Relaxed structures from a DFT study of interstitial F at the Σ5 (210)[001] symmetric tilt grain boundary in CsCl-type RuAl

They can include metastable forms and reference structures, such as a clean host or a free molecule. Learned potentials proposed many of the starting structures, and made any amorphous part.

A periodic cell (Al102FRu102), relaxed in r2SCAN with the first 36 atoms held:
205
Lattice="8.9491 0 0 0 13.3405 0 0 0 23.1187" pbc="T T T"
Al 1.492 8.792 0.239
Al 4.475 8.792 0.239
Al 7.458 8.792 0.239
Ru 0 10.866 0.193
Ru 2.983 10.866 0.193
Ru 5.966 10.866 0.193
Al 1.492 2.019 0.323
Al 4.475 2.019 0.323
Al 7.458 2.019 0.323
Ru 0 4.009 0.529
Ru 2.983 4.009 0.529
Ru 5.966 4.009 0.529
Al 1.492 5.805 1.626
Al 4.475 5.805 1.626
Al 7.458 5.805 1.626
Al 1.492 12.457 1.63
Al 4.475 12.457 1.63
Al 7.458 12.457 1.63
Ru 0 7.885 1.984
Ru 2.983 7.885 1.984
Ru 5.966 7.885 1.984
Al 1.492 3.628 21.249
Al 4.475 3.628 21.249
Al 7.458 3.628 21.249
Ru 0 8.159 21.508
Ru 2.983 8.159 21.508
Ru 5.966 8.159 21.508
Ru 0 1.497 21.608
Ru 2.983 1.497 21.608
Ru 5.966 1.497 21.608
Al 1.492 12.789 22.153
Al 4.475 12.789 22.153
Al 7.458 12.789 22.153
Ru 1.492 6.187 22.344
Ru 4.475 6.187 22.344
Ru 7.458 6.187 22.344
Ru 0 1.162 2.043
Ru 2.983 1.162 2.043
Ru 5.966 1.162 2.042
Al 1.492 3.217 2.705
Al 4.475 3.216 2.706
Al 7.458 3.217 2.705
Al 1.493 9.854 2.735
Al 4.475 9.856 2.735
Al 7.457 9.855 2.735
Ru 0 5.162 3.459
Ru 2.983 5.162 3.458
Ru 5.966 5.162 3.458
Ru 0 11.784 3.451
Ru 2.983 11.787 3.455
Ru 5.967 11.787 3.455
Al 1.493 0.487 4.077
Al 4.475 0.487 4.08
Al 7.456 0.487 4.077
Al 1.492 7.193 4.056
Al 4.475 7.193 4.055
Al 7.458 7.193 4.056
Ru 0.001 2.484 4.688
Ru 2.982 2.482 4.688
Ru 5.967 2.482 4.688
Ru 0.001 9.158 4.719
Ru 2.984 9.157 4.719
Ru 5.966 9.157 4.719
Al 1.494 4.453 5.434
Al 4.475 4.452 5.434
Al 7.455 4.453 5.434
Al 1.495 11.088 5.51
Al 4.475 11.091 5.51
Al 7.455 11.087 5.511
Ru 0 6.494 6.048
Ru 2.985 6.494 6.048
Ru 5.964 6.494 6.047
Ru 0 13.107 6.039
Ru 2.983 13.116 6.053
Ru 5.967 13.116 6.054
Al 1.491 1.802 6.669
Al 4.475 1.807 6.664
Al 7.459 1.802 6.669
Al 1.492 8.475 6.7
Al 4.475 8.476 6.703
Al 7.457 8.476 6.7
Ru 0 3.789 7.405
Ru 2.986 3.782 7.414
Ru 5.962 3.782 7.414
Ru 0.001 10.376 7.542
Ru 2.983 10.375 7.54
Ru 5.967 10.375 7.541
Al 1.497 5.805 7.96
Al 4.475 5.804 7.964
Al 7.452 5.805 7.96
Al 1.491 12.456 8.006
Al 4.475 12.452 8.007
Al 7.459 12.456 8.006
Ru 0 1.121 8.643
Ru 3 1.137 8.673
Ru 5.95 1.137 8.673
Ru -0.001 7.769 8.806
Ru 2.981 7.765 8.811
Ru 5.968 7.765 8.812
Al 1.495 3.05 9.393
Al 7.455 3.05 9.393
Al 4.475 3.065 9.434
Al 1.492 9.687 9.685
Al 4.475 9.678 9.686
Al 7.458 9.688 9.685
Ru 0.001 5.158 9.926
Ru 2.984 5.156 9.941
Ru 5.967 5.156 9.942
Ru 0 11.812 10.029
Ru 2.99 11.81 10.02
Ru 5.959 11.81 10.02
Al 1.52 0.496 10.515
Al 7.43 0.496 10.515
Al 4.475 0.531 10.568
Ru 1.485 7.121 10.794
Ru 4.474 7.111 10.791
Ru 7.463 7.121 10.794
Ru 0 2.306 11.372
Ru 2.958 2.447 11.691
Ru 5.99 2.447 11.693
Al 1.468 4.527 11.776
Al 4.475 4.503 11.799
Al 7.483 4.526 11.776
Al 1.504 11.322 11.871
Al 4.475 11.321 11.869
Al 7.445 11.322 11.871
Ru 0 9.342 12.075
Ru 2.986 9.334 12.076
Ru 5.963 9.334 12.076
Al 1.497 0.836 13.154
Al 7.452 0.836 13.154
Al 4.474 0.909 13.17
Al 4.475 7.542 13.181
Al 1.497 7.575 13.184
Al 7.453 7.576 13.184
F 0 2.99 13.455
Ru 2.97 5.459 13.528
Ru 5.98 5.459 13.527
Ru 0 5.59 13.571
Ru 0 12.185 13.594
Ru 2.994 12.17 13.607
Ru 5.955 12.17 13.606
Al 4.475 3.501 14.34
Al 1.499 10.141 14.271
Al 4.475 10.126 14.266
Al 7.45 10.141 14.271
Al 1.585 3.57 14.46
Al 7.364 3.57 14.459
Ru 2.961 1.549 15.004
Ru 5.988 1.548 15.004
Ru 0 8.219 15.036
Ru 2.986 8.189 15.025
Ru 5.964 8.188 15.026
Ru 0 1.475 15.175
Al 1.5 6.169 15.636
Al 4.475 6.166 15.609
Al 7.45 6.168 15.635
Al 1.512 12.821 15.654
Al 7.437 12.821 15.654
Al 4.475 12.856 15.652
Ru 0 4.189 16.338
Ru 3.014 4.206 16.343
Ru 5.936 4.206 16.343
Ru 2.99 10.85 16.27
Ru 5.959 10.849 16.27
Ru 0.001 10.852 16.27
Al 1.495 8.885 17.017
Al 4.475 8.884 17.018
Al 7.456 8.885 17.017
Al 4.475 2.223 17.075
Al 1.529 2.254 17.118
Al 7.42 2.254 17.118
Ru 0 0.209 17.629
Ru 2.986 0.209 17.64
Ru 5.963 0.208 17.641
Ru 0 6.842 17.624
Ru 2.987 6.847 17.622
Ru 5.964 6.847 17.622
Al 1.5 4.859 18.298
Al 4.475 4.865 18.317
Al 7.45 4.859 18.299
Al 1.492 11.528 18.26
Al 4.474 11.526 18.264
Al 7.458 11.528 18.26
Ru 0 9.553 19.003
Ru 2.983 9.553 19.005
Ru 5.968 9.553 19.005
Ru 0.001 2.945 19.125
Ru 2.99 2.942 19.128
Ru 5.96 2.942 19.128
Al 1.493 7.528 19.53
Al 4.475 7.53 19.533
Al 7.457 7.528 19.53
Al 1.49 0.856 19.599
Al 4.475 0.856 19.6
Al 7.459 0.857 19.599
Ru 0 12.174 20.286
Ru 2.983 12.175 20.286
Ru 5.968 12.175 20.287
Ru 0.001 5.559 20.368
Ru 2.982 5.559 20.375
Ru 5.968 5.56 20.375
Al 1.493 10.258 21.027
Al 4.475 10.258 21.025
Al 7.457 10.258 21.028

A periodic cell (Al102FRu102), relaxed in r2SCAN with the first 36 atoms held:
205
Lattice="8.9491 0 0 0 13.3405 0 0 0 23.1187" pbc="T T T"
Al 1.492 8.792 0.239
Al 4.475 8.792 0.239
Al 7.458 8.792 0.239
Ru 0 10.866 0.193
Ru 2.983 10.866 0.193
Ru 5.966 10.866 0.193
Al 1.492 2.019 0.323
Al 4.475 2.019 0.323
Al 7.458 2.019 0.323
Ru 0 4.009 0.529
Ru 2.983 4.009 0.529
Ru 5.966 4.009 0.529
Al 1.492 5.805 1.626
Al 4.475 5.805 1.626
Al 7.458 5.805 1.626
Al 1.492 12.457 1.63
Al 4.475 12.457 1.63
Al 7.458 12.457 1.63
Ru 0 7.885 1.984
Ru 2.983 7.885 1.984
Ru 5.966 7.885 1.984
Al 1.492 3.628 21.249
Al 4.475 3.628 21.249
Al 7.458 3.628 21.249
Ru 0 8.159 21.508
Ru 2.983 8.159 21.508
Ru 5.966 8.159 21.508
Ru 0 1.497 21.608
Ru 2.983 1.497 21.608
Ru 5.966 1.497 21.608
Al 1.492 12.789 22.153
Al 4.475 12.789 22.153
Al 7.458 12.789 22.153
Ru 1.492 6.187 22.344
Ru 4.475 6.187 22.344
Ru 7.458 6.187 22.344
Ru 0 1.161 2.046
Ru 2.983 1.162 2.043
Ru 5.967 1.162 2.043
Al 1.494 3.217 2.704
Al 4.475 3.217 2.706
Al 7.455 3.217 2.703
Al 1.491 9.859 2.73
Al 4.475 9.859 2.729
Al 7.458 9.859 2.731
Ru 0 5.16 3.46
Ru 2.982 5.162 3.456
Ru 5.968 5.162 3.456
Ru 0.001 11.792 3.459
Ru 2.983 11.791 3.455
Ru 5.967 11.791 3.455
Al 1.491 0.485 4.086
Al 4.474 0.487 4.08
Al 7.458 0.485 4.086
Al 1.491 7.193 4.054
Al 4.475 7.193 4.054
Al 7.459 7.193 4.054
Ru 0 2.485 4.683
Ru 2.984 2.482 4.689
Ru 5.966 2.482 4.689
Ru 0.001 9.16 4.712
Ru 2.984 9.159 4.71
Ru 5.966 9.159 4.71
Al 1.493 4.446 5.44
Al 7.457 4.446 5.44
Al 4.475 4.454 5.425
Al 1.492 11.096 5.506
Al 4.475 11.094 5.504
Al 7.458 11.095 5.506
Ru 0 6.488 6.044
Ru 2.981 6.49 6.043
Ru 5.968 6.491 6.042
Ru 0 13.124 6.066
Ru 2.989 13.119 6.059
Ru 5.961 13.119 6.059
Al 1.5 1.815 6.665
Al 4.475 1.806 6.675
Al 7.45 1.815 6.665
Al 1.495 8.473 6.684
Al 4.475 8.467 6.686
Al 7.454 8.473 6.684
Ru 0 3.774 7.421
Ru 3.001 3.788 7.415
Ru 5.948 3.788 7.415
Ru 0 10.366 7.53
Ru 2.991 10.365 7.528
Ru 5.958 10.365 7.528
Al 1.493 5.796 7.958
Al 4.475 5.816 7.958
Al 7.456 5.796 7.958
Al 1.526 12.431 8.011
Al 7.424 12.431 8.011
Al 4.475 12.464 8.018
Ru 0 1.069 8.592
Ru 2.979 1.157 8.702
Ru 5.971 1.157 8.702
Ru -0.001 7.767 8.781
Ru 2.976 7.767 8.798
Ru 5.972 7.767 8.799
Al 1.521 3.108 9.387
Al 7.429 3.109 9.387
Al 4.475 3.082 9.46
Al 1.487 9.684 9.678
Al 4.475 9.654 9.699
Al 7.463 9.684 9.678
Ru 0.001 5.159 9.946
Ru 2.991 5.183 9.944
Ru 5.959 5.183 9.945
Ru 0.001 11.788 9.987
Ru 3.006 11.773 10.027
Ru 5.943 11.772 10.027
Al 1.702 0.435 10.602
Al 7.247 0.434 10.602
Al 4.475 0.531 10.581
Ru 4.473 7.146 10.793
Ru 1.466 7.161 10.785
Ru 7.482 7.16 10.785
F 0 1.156 10.899
Ru 2.943 2.471 11.757
Ru 6.006 2.471 11.758
Al 1.517 4.644 11.817
Al 4.475 4.556 11.812
Al 7.434 4.643 11.818
Al 1.473 11.328 11.873
Al 4.474 11.319 11.892
Al 7.477 11.328 11.873
Ru 0 9.337 12.097
Ru 2.974 9.344 12.094
Ru 5.975 9.345 12.094
Ru 0.001 2.804 12.302
Al 4.474 0.923 13.199
Al 1.491 7.555 13.199
Al 4.476 7.569 13.192
Al 7.459 7.556 13.2
Al 1.507 0.915 13.269
Al 7.443 0.916 13.269
Ru 0.001 5.516 13.595
Ru 3.002 5.497 13.574
Ru 5.949 5.496 13.574
Ru 0 12.212 13.611
Ru 2.983 12.196 13.606
Ru 5.966 12.196 13.605
Al 1.479 3.513 14.313
Al 4.475 3.507 14.327
Al 7.471 3.513 14.313
Al 1.494 10.15 14.279
Al 4.475 10.148 14.283
Al 7.456 10.15 14.279
Ru 0.001 8.212 15.041
Ru 2.985 8.201 15.035
Ru 5.965 8.2 15.036
Ru 0 1.558 15.101
Ru 2.998 1.56 15.07
Ru 5.951 1.56 15.069
Al 1.488 6.167 15.629
Al 4.475 6.165 15.64
Al 7.462 6.167 15.629
Al 1.49 12.857 15.673
Al 4.475 12.852 15.659
Al 7.459 12.857 15.673
Ru 0 4.193 16.32
Ru 2.977 4.189 16.295
Ru 5.974 4.19 16.295
Ru 0.001 10.867 16.279
Ru 2.982 10.867 16.274
Ru 5.968 10.867 16.274
Al 1.496 8.896 17.02
Al 4.475 8.897 17.018
Al 7.455 8.896 17.019
Al 1.492 2.245 17.112
Al 7.457 2.245 17.112
Al 4.476 2.254 17.112
Ru 2.985 0.216 17.65
Ru 0.001 6.847 17.62
Ru 2.983 6.848 17.621
Ru 5.968 6.848 17.621
Ru 0 0.208 17.664
Ru 5.964 0.216 17.65
Al 1.496 4.858 18.278
Al 4.475 4.856 18.268
Al 7.455 4.858 18.278
Al 1.496 11.528 18.27
Al 4.475 11.529 18.266
Al 7.454 11.529 18.27
Ru 0 9.551 19.007
Ru 2.984 9.552 19.006
Ru 5.966 9.552 19.005
Ru 0.001 2.953 19.129
Ru 2.985 2.951 19.126
Ru 5.966 2.951 19.127
Al 1.492 7.527 19.531
Al 4.475 7.526 19.531
Al 7.457 7.527 19.532
Al 1.494 0.863 19.608
Al 4.475 0.863 19.606
Al 7.456 0.863 19.607
Ru 0 12.173 20.293
Ru 2.984 12.175 20.29
Ru 5.966 12.176 20.29
Ru 0.001 5.559 20.365
Ru 2.984 5.558 20.366
Ru 5.966 5.558 20.367
Al 1.493 10.258 21.027
Al 4.475 10.258 21.027
Al 7.457 10.258 21.028

A periodic cell (Al102FRu102), relaxed in r2SCAN with the first 36 atoms held:
205
Lattice="8.9491 0 0 0 13.3405 0 0 0 23.1187" pbc="T T T"
Al 1.492 8.792 0.239
Al 4.475 8.792 0.239
Al 7.458 8.792 0.239
Ru 0 10.866 0.193
Ru 2.983 10.866 0.193
Ru 5.966 10.866 0.193
Al 1.492 2.019 0.323
Al 4.475 2.019 0.323
Al 7.458 2.019 0.323
Ru 0 4.009 0.529
Ru 2.983 4.009 0.529
Ru 5.966 4.009 0.529
Al 1.492 5.805 1.626
Al 4.475 5.805 1.626
Al 7.458 5.805 1.626
Al 1.492 12.457 1.63
Al 4.475 12.457 1.63
Al 7.458 12.457 1.63
Ru 0 7.885 1.984
Ru 2.983 7.885 1.984
Ru 5.966 7.885 1.984
Al 1.492 3.628 21.249
Al 4.475 3.628 21.249
Al 7.458 3.628 21.249
Ru 0 8.159 21.508
Ru 2.983 8.159 21.508
Ru 5.966 8.159 21.508
Ru 0 1.497 21.608
Ru 2.983 1.497 21.608
Ru 5.966 1.497 21.608
Al 1.492 12.789 22.153
Al 4.475 12.789 22.153
Al 7.458 12.789 22.153
Ru 1.492 6.187 22.344
Ru 4.475 6.187 22.344
Ru 7.458 6.187 22.344
Ru 0 1.17 2.05
Ru 2.983 1.17 2.048
Ru 5.967 1.17 2.049
Al 1.492 3.222 2.709
Al 4.475 3.221 2.711
Al 7.458 3.222 2.709
Al 1.491 9.864 2.732
Al 4.475 9.865 2.728
Al 7.459 9.864 2.732
Ru 2.982 11.806 3.446
Ru 5.968 11.806 3.446
Ru 0.001 5.172 3.464
Ru 2.983 5.168 3.462
Ru 5.967 5.169 3.462
Ru 0 11.804 3.453
Al 1.492 0.5 4.09
Al 4.475 0.505 4.084
Al 7.458 0.5 4.09
Al 1.491 7.208 4.053
Al 4.475 7.204 4.053
Al 7.458 7.208 4.053
Ru 0 2.498 4.7
Ru 2.982 2.499 4.702
Ru 5.968 2.499 4.702
Ru 0.001 9.177 4.717
Ru 2.983 9.173 4.708
Ru 5.967 9.173 4.708
Al 1.491 4.464 5.446
Al 4.475 4.465 5.445
Al 7.458 4.463 5.447
Al 1.498 11.135 5.484
Al 4.475 11.136 5.46
Al 7.452 11.135 5.483
Ru 0 6.512 6.039
Ru 2.978 6.509 6.042
Ru 5.971 6.509 6.042
Ru 0 13.154 6.071
Ru 2.991 13.155 6.066
Ru 5.959 13.155 6.066
Al 1.49 1.828 6.697
Al 4.475 1.831 6.694
Al 7.46 1.828 6.698
Al 1.497 8.517 6.696
Al 4.475 8.489 6.683
Al 7.452 8.517 6.696
Ru 0 3.802 7.439
Ru 2.981 3.796 7.436
Ru 5.968 3.797 7.436
Ru 3.019 10.437 7.472
Ru 5.931 10.437 7.472
Ru 0 10.466 7.476
Al 1.491 5.81 7.957
Al 4.475 5.793 7.951
Al 7.458 5.81 7.958
Al 1.522 12.502 8.016
Al 4.475 12.5 8.048
Al 7.428 12.502 8.016
Ru 0.001 1.194 8.732
Ru 2.99 1.185 8.728
Ru 5.96 1.184 8.728
Ru 0 7.732 8.757
Ru 3.005 7.752 8.775
Ru 5.944 7.752 8.775
Al 1.492 3.104 9.465
Al 4.476 3.102 9.466
Al 7.457 3.104 9.465
Al 1.692 9.734 9.46
Al 7.258 9.734 9.459
Al 4.475 9.728 9.644
Ru 0.001 5.184 9.959
Ru 2.977 5.193 9.957
Ru 5.973 5.193 9.957
Ru 0.001 12.004 10.015
Ru 5.983 11.85 10.068
Ru 2.967 11.85 10.068
F 0 9.793 10.306
Al 1.51 0.599 10.603
Al 4.475 0.565 10.602
Al 7.44 0.599 10.603
Ru 1.495 7.176 10.792
Ru 4.473 7.176 10.78
Ru 7.454 7.176 10.792
Ru 0 2.49 11.79
Ru 2.984 2.49 11.781
Ru 5.964 2.49 11.781
Al 1.487 4.564 11.813
Al 4.475 4.565 11.804
Al 7.463 4.564 11.812
Al 1.48 11.328 11.915
Al 4.475 11.299 11.89
Al 7.469 11.327 11.915
Ru 2.966 9.311 12.107
Ru 5.983 9.311 12.108
Ru 0 9.243 12.383
Al 1.493 0.86 13.201
Al 4.475 0.863 13.198
Al 7.455 0.86 13.201
Al 1.519 7.481 13.239
Al 4.475 7.516 13.2
Al 7.432 7.481 13.239
Ru 0 5.437 13.579
Ru 2.987 5.432 13.571
Ru 5.963 5.431 13.571
Ru 2.987 12.155 13.63
Ru 5.962 12.154 13.63
Ru 0 12.153 13.65
Al 1.491 3.452 14.294
Al 4.475 3.452 14.294
Al 7.459 3.452 14.294
Al 1.501 10.098 14.325
Al 4.474 10.108 14.294
Al 7.449 10.098 14.326
Ru 0 1.522 15.033
Ru 2.984 1.525 15.032
Ru 5.965 1.525 15.033
Ru 0.001 8.144 15.082
Ru 2.997 8.152 15.056
Ru 5.953 8.152 15.055
Al 1.491 6.118 15.65
Al 4.475 6.114 15.64
Al 7.459 6.118 15.65
Al 1.497 12.833 15.674
Al 4.475 12.831 15.668
Al 7.452 12.832 15.674
Ru 0.001 4.147 16.291
Ru 2.983 4.149 16.291
Ru 5.967 4.149 16.29
Ru 0 10.842 16.298
Ru 2.986 10.836 16.289
Ru 5.964 10.836 16.288
Al 1.492 8.865 17.031
Al 4.475 8.869 17.035
Al 7.458 8.865 17.03
Al 1.492 2.213 17.09
Al 4.475 2.215 17.09
Al 7.458 2.213 17.09
Ru 0 0.195 17.648
Ru 2.985 0.195 17.649
Ru 5.964 0.195 17.649
Ru 0.001 6.812 17.64
Ru 2.983 6.817 17.628
Ru 5.967 6.818 17.629
Al 1.494 4.825 18.271
Al 4.476 4.828 18.269
Al 7.457 4.825 18.271
Al 1.493 11.513 18.275
Al 4.475 11.512 18.275
Al 7.456 11.514 18.275
Ru 0 9.534 19.012
Ru 2.982 9.535 19.012
Ru 5.968 9.535 19.012
Ru 0.001 2.931 19.12
Ru 2.984 2.93 19.119
Ru 5.966 2.93 19.119
Al 1.493 7.509 19.538
Al 4.475 7.51 19.535
Al 7.456 7.509 19.538
Al 1.492 0.85 19.603
Al 4.475 0.85 19.604
Al 7.457 0.85 19.603
Ru 0 12.168 20.293
Ru 2.984 12.168 20.293
Ru 5.966 12.168 20.293
Ru 0 5.542 20.372
Ru 2.984 5.546 20.368
Ru 5.966 5.546 20.368
Al 1.492 10.256 21.029
Al 4.475 10.255 21.028
Al 7.458 10.256 21.029

A periodic cell (Al102FRu102), relaxed in r2SCAN with the first 36 atoms held:
205
Lattice="8.9491 0 0 0 13.3405 0 0 0 23.1187" pbc="T T T"
Al 1.492 8.792 0.239
Al 4.475 8.792 0.239
Al 7.458 8.792 0.239
Ru 0 10.866 0.193
Ru 2.983 10.866 0.193
Ru 5.966 10.866 0.193
Al 1.492 2.019 0.323
Al 4.475 2.019 0.323
Al 7.458 2.019 0.323
Ru 0 4.009 0.529
Ru 2.983 4.009 0.529
Ru 5.966 4.009 0.529
Al 1.492 5.805 1.626
Al 4.475 5.805 1.626
Al 7.458 5.805 1.626
Al 1.492 12.457 1.63
Al 4.475 12.457 1.63
Al 7.458 12.457 1.63
Ru 0 7.885 1.984
Ru 2.983 7.885 1.984
Ru 5.966 7.885 1.984
Al 1.492 3.628 21.249
Al 4.475 3.628 21.249
Al 7.458 3.628 21.249
Ru 0 8.159 21.508
Ru 2.983 8.159 21.508
Ru 5.966 8.159 21.508
Ru 0 1.497 21.608
Ru 2.983 1.497 21.608
Ru 5.966 1.497 21.608
Al 1.492 12.789 22.153
Al 4.475 12.789 22.153
Al 7.458 12.789 22.153
Ru 1.492 6.187 22.344
Ru 4.475 6.187 22.344
Ru 7.458 6.187 22.344
Ru 0 1.163 2.048
Ru 2.983 1.165 2.046
Ru 5.966 1.165 2.045
Al 1.491 3.219 2.707
Al 4.475 3.222 2.701
Al 7.459 3.219 2.707
Al 1.493 9.863 2.725
Al 4.475 9.865 2.726
Al 7.456 9.863 2.725
Ru 0 5.168 3.458
Ru 2.982 5.169 3.452
Ru 5.968 5.169 3.452
Ru 0 11.794 3.459
Ru 2.982 11.797 3.457
Ru 5.968 11.797 3.458
Al 4.475 7.204 4.048
Al 1.492 0.489 4.089
Al 4.475 0.489 4.087
Al 7.458 0.49 4.089
Al 1.491 7.201 4.053
Al 7.458 7.201 4.053
Ru 0.001 2.489 4.693
Ru 2.988 2.488 4.686
Ru 5.962 2.488 4.686
Ru 0.001 9.172 4.71
Ru 2.983 9.172 4.707
Ru 5.967 9.171 4.707
Al 1.497 4.461 5.428
Al 4.475 4.469 5.407
Al 7.452 4.461 5.428
Al 1.492 11.107 5.513
Al 4.475 11.106 5.508
Al 7.458 11.106 5.513
Ru 0 6.504 6.042
Ru 2.988 6.507 6.037
Ru 5.961 6.508 6.037
Ru 0 13.125 6.073
Ru 2.987 13.126 6.068
Ru 5.963 13.126 6.068
Al 1.523 1.831 6.659
Al 4.475 1.806 6.685
Al 7.427 1.831 6.659
Al 1.496 8.491 6.677
Al 4.475 8.487 6.678
Al 7.454 8.491 6.677
Ru 0 3.792 7.409
Ru 3.017 3.81 7.394
Ru 5.932 3.81 7.393
Ru 0.001 10.388 7.545
Ru 2.991 10.381 7.536
Ru 5.959 10.381 7.536
Al 1.513 5.819 7.94
Al 7.436 5.818 7.94
Al 4.475 5.834 7.969
Al 1.514 12.433 8.029
Al 7.436 12.432 8.029
Al 4.475 12.474 8.028
Ru 0.001 1.059 8.554
Ru 2.974 1.165 8.719
Ru 5.977 1.165 8.718
Ru 0 7.807 8.77
Ru 2.98 7.793 8.788
Ru 5.969 7.792 8.79
Al 1.584 3.156 9.33
Al 7.364 3.157 9.328
Al 4.475 3.099 9.455
Al 1.482 9.733 9.668
Al 4.475 9.69 9.691
Al 7.468 9.734 9.667
Ru 0.001 5.281 9.902
Ru 2.976 5.204 9.961
Ru 5.975 5.204 9.962
Ru 3.007 11.805 10.042
Ru 5.943 11.805 10.043
Ru 0.001 11.88 10.085
F 8.946 2.452 10.252
Al 1.581 0.466 10.593
Al 7.369 0.466 10.593
Al 4.476 0.555 10.594
Ru 1.481 7.222 10.772
Ru 4.473 7.182 10.783
Ru 7.469 7.221 10.773
Ru 2.94 2.478 11.774
Ru 6.009 2.478 11.779
Al 4.475 4.547 11.81
Al 1.473 4.635 11.82
Al 7.479 4.634 11.82
Al 1.511 11.312 11.893
Al 4.475 11.317 11.901
Al 7.44 11.312 11.893
Ru 0 9.33 12.11
Ru 2.984 9.326 12.119
Ru 5.966 9.326 12.118
Ru 0.002 2.68 12.388
Al 1.503 0.86 13.24
Al 4.474 0.897 13.198
Al 7.447 0.86 13.239
Al 1.491 7.531 13.204
Al 4.476 7.532 13.2
Al 7.459 7.531 13.204
Ru 0.001 5.496 13.625
Ru 2.993 5.468 13.572
Ru 5.957 5.467 13.571
Ru 0.001 12.177 13.607
Ru 2.99 12.165 13.635
Ru 5.959 12.166 13.634
Al 1.488 3.478 14.325
Al 4.475 3.48 14.319
Al 7.463 3.478 14.324
Al 1.491 10.126 14.292
Al 4.475 10.117 14.292
Al 7.459 10.125 14.292
Ru 0.001 8.185 15.045
Ru 2.985 8.177 15.04
Ru 5.965 8.176 15.041
Ru 0 1.53 15.104
Ru 2.994 1.531 15.062
Ru 5.955 1.532 15.061
Al 1.497 6.147 15.642
Al 4.475 6.141 15.639
Al 7.454 6.147 15.641
Al 1.487 12.84 15.677
Al 4.475 12.839 15.676
Al 7.462 12.84 15.678
Ru 0.001 4.178 16.324
Ru 2.981 4.168 16.297
Ru 5.971 4.168 16.297
Ru 2.983 10.847 16.282
Ru 5.967 10.847 16.282
Ru 0 10.85 16.28
Al 1.493 8.879 17.023
Al 4.475 8.879 17.023
Al 7.458 8.879 17.023
Al 1.491 2.228 17.107
Al 4.476 2.232 17.104
Al 7.458 2.227 17.107
Ru 0.001 6.832 17.626
Ru 2.986 6.833 17.626
Ru 5.965 6.833 17.626
Ru 0 0.192 17.669
Ru 2.983 0.202 17.654
Ru 5.967 0.202 17.654
Al 1.497 4.844 18.28
Al 4.475 4.841 18.271
Al 7.454 4.843 18.28
Al 1.494 11.514 18.273
Al 4.475 11.518 18.271
Al 7.455 11.514 18.273
Ru 0.001 9.542 19.009
Ru 2.984 9.541 19.009
Ru 5.966 9.542 19.009
Ru 0.001 2.941 19.129
Ru 2.985 2.939 19.125
Ru 5.966 2.939 19.125
Al 1.493 7.518 19.534
Al 4.475 7.518 19.535
Al 7.457 7.518 19.534
Al 1.494 0.854 19.61
Al 4.475 0.854 19.607
Al 7.455 0.854 19.61
Ru 0 12.167 20.296
Ru 2.984 12.17 20.292
Ru 5.966 12.17 20.292
Ru 0 5.553 20.367
Ru 2.984 5.552 20.368
Ru 5.966 5.552 20.368
Al 1.493 10.256 21.029
Al 4.475 10.256 21.028
Al 7.457 10.256 21.029
